Relaxed structures from a DFT study of a free-standing 0.69 nm thick (111) film of TiAl (P4/mmm); indices of the four-atom cell, 3 atomic layers

They can include metastable forms, forms that only their symmetry keeps from distorting, and reference structures, such as a clean host or a free molecule. Many lattices were held, and may come from another functional.

A film (3 Al and 3 Ti atoms), relaxed in PBEsol:
6
Lattice="2.8119 0 0 0 4.9412 0 0 0 19.6" pbc="T T F"
Al 0 3.398 7.447
Ti 1.406 0.919 7.601
Al 0 0 9.8
Ti 1.406 2.471 9.8
Ti 1.406 4.022 11.999
Al 0 1.543 12.153

A film (3 Al and 3 Ti atoms), relaxed in r2SCAN:
6
Lattice="2.8119 0 0 0 4.9412 0 0 0 19.6" pbc="T T F"
Al 0 3.388 7.429
Ti 1.406 0.901 7.569
Al 0 0 9.8
Ti 1.406 2.471 9.8
Ti 1.406 4.04 12.031
Al 0 1.553 12.171

A film (3 Al and 3 Ti atoms, net moment 3 μB), relaxed in r2SCAN:
6
Lattice="2.8119 0 0 0 4.9412 0 0 0 19.6" pbc="T T F"
Al 0 3.405 7.41
Ti 1.406 0.907 7.558
Al 0 0 9.8
Ti 1.406 2.471 9.8
Ti 1.406 4.034 12.042
Al 0 1.536 12.19
